Relaxed surfaces of LaPtSi3 (I4mm)

Miller indices refer to the conventional cell with roughly a = 4.3 Å, c = 9.7 Å. A slab's termination, or an adsorbate's site, needn't be the most stable one. Unless it was free, the lattice is the bulk crystal's, which may come from another functional.

A (100) slab (4 La, 4 Pt and 12 Si atoms), relaxed in RPBE:
20
Lattice="4.3994 0 0 0 9.7471 0 0 0 22.2391" pbc="T T F"
Si 2.2 7.25 7.767
Si 2.2 2.376 7.895
Si 0 5.945 7.875
Pt 0 3.481 7.973
La 0 9.661 7.98
Si 2.2 0.938 9.977
Si 0 2.264 9.981
La 2.2 4.874 10.033
Si 0 7.164 10.067
Pt 2.2 8.235 10.103
Pt 0 3.361 12.136
La 0 0 12.206
Si 2.2 2.291 12.172
Si 0 5.811 12.263
Si 2.2 7.138 12.258
La 2.2 4.788 14.26
Si 0 7.249 14.344
Pt 2.2 8.354 14.266
Si 2.2 1.071 14.364
Si 0 2.376 14.472

A (100) slab with H added as an adsorbate (1 H, 8 La, 8 Pt and 24 Si atoms), relaxed in RPBE with the first 20 atoms held:
41
Lattice="8.7989 0 0 0 9.7471 0 0 0 22.2391" pbc="T T F"
Si 2.2 7.25 6.517
Si 6.599 7.25 6.517
Si 2.2 2.376 6.645
Si 6.599 2.376 6.645
Si 0 5.945 6.625
Si 4.399 5.945 6.625
Pt 0 3.481 6.723
Pt 4.399 3.481 6.723
La 0 9.661 6.73
La 4.399 9.661 6.73
Si 2.2 0.938 8.727
Si 6.599 0.938 8.727
Si 0 2.264 8.731
Si 4.399 2.264 8.731
La 2.2 4.874 8.783
La 6.599 4.874 8.783
Si 0 7.164 8.817
Si 4.399 7.164 8.817
Pt 2.2 8.235 8.853
Pt 6.599 8.235 8.853
La 4.399 0.003 10.941
Si 2.207 2.286 10.907
Si 6.592 2.286 10.907
Pt 0 3.357 10.92
Pt 4.399 3.369 10.881
La 0 9.701 10.909
Si 0 5.815 11.009
Si 4.399 5.82 10.989
Si 2.207 7.135 11.003
Si 6.592 7.135 11.003
La 2.228 4.825 12.989
La 6.571 4.825 12.989
Pt 2.198 8.356 13.01
Pt 6.601 8.356 13.01
Si 2.246 1.062 13.122
Si 6.553 1.062 13.122
Si 0 2.259 13.121
Si 0 7.26 13.099
Si 4.399 7.269 13.075
Si 4.399 2.421 13.238
H 0 3.382 14.233

A (100) slab with H added as an adsorbate (1 H, 8 La, 8 Pt and 24 Si atoms), relaxed in RPBE with the first 20 atoms held:
41
Lattice="8.7989 0 0 0 9.7471 0 0 0 22.2391" pbc="T T F"
Si 2.2 7.25 6.517
Si 6.599 7.25 6.517
Si 2.2 2.376 6.645
Si 6.599 2.376 6.645
Si 0 5.945 6.625
Si 4.399 5.945 6.625
Pt 0 3.481 6.723
Pt 4.399 3.481 6.723
La 0 9.661 6.73
La 4.399 9.661 6.73
Si 2.2 0.938 8.727
Si 6.599 0.938 8.727
Si 0 2.264 8.731
Si 4.399 2.264 8.731
La 2.2 4.874 8.783
La 6.599 4.874 8.783
Si 0 7.164 8.817
Si 4.399 7.164 8.817
Pt 2.2 8.235 8.853
Pt 6.599 8.235 8.853
La 4.399 0 10.944
Si 2.193 2.285 10.92
Si 6.606 2.285 10.92
Pt 4.399 3.345 10.89
Pt 0 3.372 10.889
La 0 9.727 10.949
Si 0 5.834 10.98
Si 4.399 5.77 10.99
Si 2.28 7.114 10.997
Si 6.519 7.114 10.997
La 2.193 4.777 13.009
La 6.606 4.777 13.009
Si 4.399 7.245 13.014
Pt 2.188 8.321 13.022
Pt 6.611 8.321 13.022
Si 2.199 1.046 13.103
Si 6.6 1.046 13.103
Si 0 2.361 13.21
Si 4.399 2.371 13.231
Si 0 7.33 13.205
H 0 5.908 13.983

A (100) slab with H added as an adsorbate (1 H, 8 La, 8 Pt and 24 Si atoms), relaxed in RPBE with the first 20 atoms held:
41
Lattice="8.7989 0 0 0 9.7471 0 0 0 22.2391" pbc="T T F"
Si 2.2 7.25 6.517
Si 6.599 7.25 6.517
Si 2.2 2.376 6.645
Si 6.599 2.376 6.645
Si 0 5.945 6.625
Si 4.399 5.945 6.625
Pt 0 3.481 6.723
Pt 4.399 3.481 6.723
La 0 9.661 6.73
La 4.399 9.661 6.73
Si 2.2 0.938 8.727
Si 6.599 0.938 8.727
Si 0 2.264 8.731
Si 4.399 2.264 8.731
La 2.2 4.874 8.783
La 6.599 4.874 8.783
Si 0 7.164 8.817
Si 4.399 7.164 8.817
Pt 2.2 8.235 8.853
Pt 6.599 8.235 8.853
Si 2.2 2.296 10.88
Si 6.599 2.289 10.915
Pt 0.004 3.365 10.894
Pt 4.396 3.365 10.894
La 0.003 9.733 10.945
La 4.397 9.733 10.945
Si 0 5.819 11.004
Si 4.399 5.819 11.004
Si 6.599 7.129 11.006
Si 2.2 7.165 11.046
La 2.2 4.765 13.01
La 6.599 4.79 12.998
Pt 6.599 8.338 13.025
Si 2.2 1.052 13.075
Si 6.599 1.051 13.098
Si 4.406 7.244 13.096
Si 8.792 7.244 13.096
Si 0.004 2.349 13.22
Si 4.395 2.349 13.22
Pt 2.2 8.349 13.161
H 2.2 8.603 14.773

A (100) slab with CH3 added as an adsorbate (1 C, 3 H, 8 La, 8 Pt and 24 Si atoms), relaxed in RPBE with the first 20 atoms held:
44
Lattice="8.7989 0 0 0 9.7471 0 0 0 22.2391" pbc="T T F"
Si 2.2 7.25 6.517
Si 6.599 7.25 6.517
Si 2.2 2.376 6.645
Si 6.599 2.376 6.645
Si 0 5.945 6.625
Si 4.399 5.945 6.625
Pt 0 3.481 6.723
Pt 4.399 3.481 6.723
La 0 9.661 6.73
La 4.399 9.661 6.73
Si 2.2 0.938 8.727
Si 6.599 0.938 8.727
Si 0 2.264 8.731
Si 4.399 2.264 8.731
La 2.2 4.874 8.783
La 6.599 4.874 8.783
Si 0 7.164 8.817
Si 4.399 7.164 8.817
Pt 2.2 8.235 8.853
Pt 6.599 8.235 8.853
Si 2.207 2.275 10.894
Si 6.592 2.275 10.894
Pt 4.4 3.361 10.878
La 0 9.71 10.93
La 4.399 9.74 10.937
Pt 0 3.342 10.966
Si 0 5.806 11.008
Si 4.4 5.82 10.972
Si 2.203 7.133 10.991
Si 6.596 7.133 10.991
La 2.257 4.828 12.952
La 6.543 4.829 12.952
Pt 2.206 8.328 13.008
Pt 6.593 8.327 13.008
Si 2.242 1.028 13.087
Si 6.557 1.027 13.086
Si 0 7.245 13.091
Si 4.399 7.251 13.087
Si 0 2.212 13.203
Si 4.401 2.396 13.231
C 8.789 3.043 14.991
H 7.882 3.609 15.266
H 0.86 3.669 15.259
H 0.021 2.182 15.678

A (100) slab with CH3 added as an adsorbate (1 C, 3 H, 8 La, 8 Pt and 24 Si atoms), relaxed in RPBE with the first 20 atoms held:
44
Lattice="8.7989 0 0 0 9.7471 0 0 0 22.2391" pbc="T T F"
Si 2.2 7.25 6.517
Si 6.599 7.25 6.517
Si 2.2 2.376 6.645
Si 6.599 2.376 6.645
Si 0 5.945 6.625
Si 4.399 5.945 6.625
Pt 0 3.481 6.723
Pt 4.399 3.481 6.723
La 0 9.661 6.73
La 4.399 9.661 6.73
Si 2.2 0.938 8.727
Si 6.599 0.938 8.727
Si 0 2.264 8.731
Si 4.399 2.264 8.731
La 2.2 4.874 8.783
La 6.599 4.874 8.783
Si 0 7.164 8.817
Si 4.399 7.164 8.817
Pt 2.2 8.235 8.853
Pt 6.599 8.235 8.853
Si 2.206 2.277 10.896
Si 6.592 2.276 10.898
Pt 4.401 3.362 10.879
La 4.398 9.742 10.936
La 8.797 9.713 10.928
Pt -0.001 3.343 10.962
Si 0.001 5.802 11.012
Si 4.401 5.821 10.971
Si 2.201 7.133 10.993
Si 6.6 7.131 10.99
La 2.266 4.83 12.953
La 6.543 4.836 12.956
Pt 2.207 8.336 13.007
Pt 6.592 8.327 13.006
Si 2.241 1.037 13.094
Si 6.554 1.023 13.085
Si 0.002 7.252 13.089
Si 4.398 7.255 13.088
Si 8.797 2.226 13.204
Si 4.41 2.399 13.232
C 8.745 3.199 14.933
H 0.13 4.294 14.907
H 7.768 3.053 15.421
H 0.701 2.761 15.604
